Relaxed structures: I4/mcm Fe2B(101) on P-1 Mg2V2O7(010)

3 cells of Fe2B(101) on 1 of Mg2V2O7(010), with [010] along [100]; the film is strained by +3.9% and −3.3% in the plane and −0.3% along its normal. The learned potential PET-MAD placed the film on the substrate, for up to three pairs of terminations. DFT then relaxed up to 6 Å on each side of the interface, with the rest of the substrate held and the rest of the film rigid, and the same atoms of each slab alone.

The interface (21 B, 42 Fe, 16 Mg, 56 O and 16 V atoms), relaxed in r2SCAN+rVV10:
151
Lattice="4.923 0 0 2.2306 10.274 0 0 0 44.8" pbc="T T F"
O 3.651 6.496 6.538
O 5.75 4.541 6.836
O 2.112 9.638 6.99
O 3.275 1.698 7.241
V 4.575 5.521 7.531
Mg 2.213 3.339 7.577
Mg 3.523 8.284 7.574
V 3.832 0.293 7.974
O 3.541 4.525 8.492
O 5.244 6.905 8.452
O 4.722 9.642 8.523
O 4.856 0.701 9.434
O 1.529 2.942 9.381
O 2.676 8.094 9.361
V 6.225 7.221 9.885
V 0.684 1.934 10.428
Mg 2.929 4.213 10.451
O 1.729 5.773 10.496
Mg 3.815 9.348 10.456
O 5.252 8.04 11.019
O 4.227 2.744 11.145
O 1.766 0.925 11.291
O 4.107 5.251 11.764
O 1.684 3.433 11.981
O 2.953 8.487 12.154
V 5.175 4.233 12.63
Mg 3.009 1.974 12.663
Mg 4.419 7.114 12.67
O 4.213 0.418 12.786
V 2.02 9.242 13.368
O 5.868 5.619 13.516
O 4.388 3.264 13.762
O 5.588 8.324 13.879
O 3.351 6.908 14.43
O 2.32 1.694 14.548
O 3.071 9.613 14.793
V 1.996 5.99 14.941
O 2.495 4.54 15.523
Mg 3.7 2.984 15.646
Mg 4.521 8.118 15.639
V 1.534 0.725 15.679
O 5.986 6.745 16.155
O 5.025 1.525 16.328
O 4.846 9.968 16.536
O 4.878 4.024 16.936
O 2.468 2.193 17.144
O 3.737 7.248 17.317
Mg 3.793 0.734 17.825
V 1.036 2.994 17.793
Mg 5.203 5.875 17.832
O 2.305 9.453 17.949
V 2.804 8.002 18.531
O 1.73 4.379 18.679
O 5.173 2.025 18.924
O 6.372 7.085 19.041
O 4.136 5.668 19.593
O 3.104 0.454 19.71
O 3.855 8.374 19.956
V 2.781 4.751 20.104
O 3.28 3.3 20.686
Mg 4.484 1.745 20.809
Mg 5.305 6.878 20.802
V 4.549 9.759 20.841
O 1.848 5.506 21.318
O 0.877 0.258 21.49
O 5.608 8.696 21.691
O 0.759 2.789 22.083
O 3.228 0.903 22.319
O 4.56 5.91 22.645
Mg 1.161 4.569 22.88
V 1.768 1.697 22.96
Mg 6.756 9.699 23.009
O 3.05 8.136 23.169
V 3.541 6.701 23.781
O 2.442 3.007 24.007
O 0.89 0.742 24.078
O 2.171 5.692 24.176
O 5.983 9.395 24.961
O 4.445 7.008 25.256
V 3.244 3.228 25.612
O 4.713 4.101 25.667
Mg 5.947 5.658 25.733
Mg 0.15 0.36 25.797
O 3.545 1.614 26.199
V 5.224 8.545 26.217
O 2.143 4.128 26.666
O 3.567 9.357 26.73
O 6.424 7.159 26.834
Fe 5.344 4.034 27.896
Fe 3.031 7.73 27.908
Fe 3.079 0.919 27.999
B 6.08 9.228 28.409
Fe 0.709 0.039 28.467
B 1.389 2.107 28.511
Fe 2.955 3.619 28.459
B 3.842 5.663 28.469
Fe 5.435 6.95 28.514
Fe 4.627 2.112 29.627
Fe 2.117 5.537 29.675
Fe 4.497 8.955 29.676
B 3.927 0.056 29.821
B 1.363 3.429 29.807
B 3.758 6.89 29.829
Fe 2.106 8.32 30.147
Fe 2.291 1.458 30.217
Fe 4.702 4.864 30.153
Fe 0.602 0.156 31.243
Fe 2.988 3.604 31.227
Fe 5.368 7.011 31.245
B 3.895 1.625 31.608
B 1.337 5.059 31.624
B 3.712 8.457 31.609
Fe 5.519 2.946 31.77
Fe 2.986 6.367 31.782
Fe 5.361 9.795 31.785
Fe 2.207 1.554 32.881
Fe 4.589 4.97 32.881
Fe 2.049 8.399 32.879
B 3.841 2.936 33.148
B 6.225 6.36 33.148
B 3.687 9.785 33.148
Fe 4.709 0.887 33.416
Fe 2.171 4.312 33.416
Fe 4.555 7.737 33.416
Fe 5.48 2.959 34.498
Fe 2.941 6.384 34.498
Fe 5.326 9.809 34.498
B 1.425 0.911 34.767
B 3.809 4.336 34.767
B 6.194 7.761 34.767
Fe 3.033 2.288 35.036
Fe 5.418 5.712 35.036
Fe 2.879 9.137 35.036
Fe 4.708 0.935 36.118
Fe 2.17 4.36 36.118
Fe 4.554 7.784 36.118
B 1.393 2.311 36.387
B 3.778 5.736 36.387
B 6.162 9.161 36.387
Fe 2.262 0.263 36.656
Fe 4.646 3.688 36.656
Fe 2.108 7.112 36.656
Fe 3.032 2.335 37.738
Fe 5.417 5.76 37.738
Fe 2.878 9.185 37.738
B 3.9 0.287 38.006
B 1.362 3.712 38.006
B 3.747 7.136 38.006
Fe 0.586 1.664 38.275
Fe 2.97 5.088 38.275
Fe 5.355 8.513 38.275

The slab of P-1 Mg2V2O7(010) alone (16 Mg, 56 O and 16 V atoms), relaxed in r2SCAN+rVV10:
88
Lattice="4.923 0 0 2.2306 10.274 0 0 0 33.6" pbc="T T F"
O 3.651 6.496 6.603
O 5.75 4.541 6.901
O 2.112 9.638 7.055
O 3.275 1.698 7.306
Mg 2.213 3.339 7.642
V 4.575 5.521 7.596
Mg 3.523 8.284 7.639
V 3.832 0.293 8.039
O 5.244 6.905 8.517
O 3.541 4.525 8.557
O 4.722 9.642 8.588
O 1.529 2.942 9.446
O 2.676 8.094 9.426
O 4.856 0.701 9.498
V 6.225 7.221 9.95
V 0.684 1.934 10.493
Mg 2.929 4.213 10.516
Mg 3.815 9.348 10.521
O 1.729 5.773 10.561
O 5.252 8.04 11.084
O 4.227 2.744 11.21
O 1.766 0.925 11.356
O 4.107 5.251 11.829
O 1.684 3.433 12.046
O 2.953 8.487 12.219
Mg 3.009 1.974 12.728
V 5.175 4.233 12.695
Mg 4.419 7.114 12.735
O 4.213 0.418 12.851
V 2.02 9.242 13.433
O 5.868 5.619 13.581
O 4.388 3.264 13.826
O 5.588 8.324 13.944
O 3.351 6.908 14.495
O 2.32 1.694 14.613
O 3.071 9.613 14.858
V 1.996 5.99 15.006
O 2.495 4.54 15.588
V 1.534 0.725 15.744
Mg 3.7 2.984 15.711
Mg 4.521 8.118 15.704
O 5.986 6.745 16.22
O 5.025 1.525 16.393
O 4.846 9.968 16.601
O 4.878 4.024 17.001
O 2.468 2.193 17.209
O 3.737 7.248 17.381
Mg 3.793 0.734 17.89
V 1.036 2.994 17.858
Mg 5.203 5.875 17.897
O 2.305 9.453 18.014
V 2.804 8.002 18.596
O 1.73 4.379 18.744
O 5.173 2.025 18.989
O 6.372 7.085 19.106
O 4.136 5.668 19.658
O 3.104 0.454 19.775
O 3.855 8.374 20.02
V 2.781 4.751 20.169
O 3.28 3.3 20.75
Mg 4.484 1.745 20.874
Mg 5.305 6.878 20.867
V 4.549 9.759 20.906
O 1.848 5.506 21.383
O 0.897 0.286 21.536
O 5.61 8.732 21.784
O 0.81 2.793 22.241
O 3.269 0.964 22.386
O 4.472 5.939 22.507
O 3.064 8.206 23.011
V 1.889 1.773 23.097
Mg 5.914 4.643 23.074
Mg 6.797 9.77 23.075
V 3.497 6.763 23.633
O 1.046 0.759 24.146
O 2.648 2.996 24.105
O 2.131 5.885 24.178
O 5 4.352 25.006
O 6.197 9.453 25.045
O 4.486 7.106 25.058
V 3.668 3.417 25.559
Mg 0.37 0.372 25.957
Mg 1.295 5.691 25.971
V 5.159 8.461 26.005
O 4.228 2.014 26.291
O 2.696 4.336 26.553
O 3.98 9.434 26.706
O 6.069 7.478 27.003

The strained slab of I4/mcm Fe2B(101) alone (21 B and 42 Fe atoms), relaxed in r2SCAN+rVV10:
63
Lattice="4.923 0 0 2.2306 10.274 0 0 0 24" pbc="T T F"
Fe 3.001 0.732 6.902
Fe 5.386 4.157 6.902
Fe 2.847 7.581 6.902
B 1.363 2.144 7.256
B 3.747 5.569 7.256
B 6.132 8.993 7.256
Fe 0.584 0.028 7.358
Fe 2.969 3.453 7.358
Fe 5.353 6.878 7.358
Fe 4.598 2.044 8.446
Fe 2.059 5.468 8.446
Fe 4.444 8.893 8.446
B 1.34 3.377 8.705
B 3.725 6.802 8.705
B 6.109 10.226 8.705
Fe 2.223 1.375 9.048
Fe 4.608 4.799 9.048
Fe 2.069 8.224 9.048
Fe 0.577 0.061 10.105
Fe 2.962 3.486 10.105
Fe 5.346 6.91 10.105
B 3.85 1.488 10.417
B 1.312 4.913 10.417
B 3.696 8.337 10.417
Fe 5.469 2.834 10.633
Fe 2.93 6.258 10.633
Fe 5.315 9.683 10.633
Fe 2.179 1.454 11.732
Fe 4.563 4.879 11.732
Fe 2.025 8.304 11.732
B 3.803 2.839 12
B 6.187 6.264 12
B 3.649 9.689 12
Fe 4.671 0.791 12.269
Fe 2.132 4.216 12.269
Fe 4.517 7.64 12.269
Fe 5.441 2.863 13.351
Fe 2.903 6.288 13.351
Fe 5.287 9.713 13.351
B 1.387 0.815 13.62
B 3.771 4.24 13.62
B 6.156 7.664 13.62
Fe 2.995 2.191 13.888
Fe 5.38 5.616 13.888
Fe 2.841 9.041 13.888
Fe 4.67 0.839 14.97
Fe 2.131 4.263 14.97
Fe 4.516 7.688 14.97
B 1.355 2.215 15.239
B 3.74 5.64 15.239
B 6.124 9.065 15.239
Fe 2.224 0.167 15.508
Fe 4.608 3.591 15.508
Fe 2.07 7.016 15.508
Fe 2.994 2.239 16.59
Fe 5.378 5.664 16.59
Fe 2.84 9.088 16.59
B 3.862 0.191 16.859
B 1.324 3.615 16.859
B 3.708 7.04 16.859
Fe 0.547 1.567 17.127
Fe 2.932 4.992 17.127
Fe 5.317 8.416 17.127
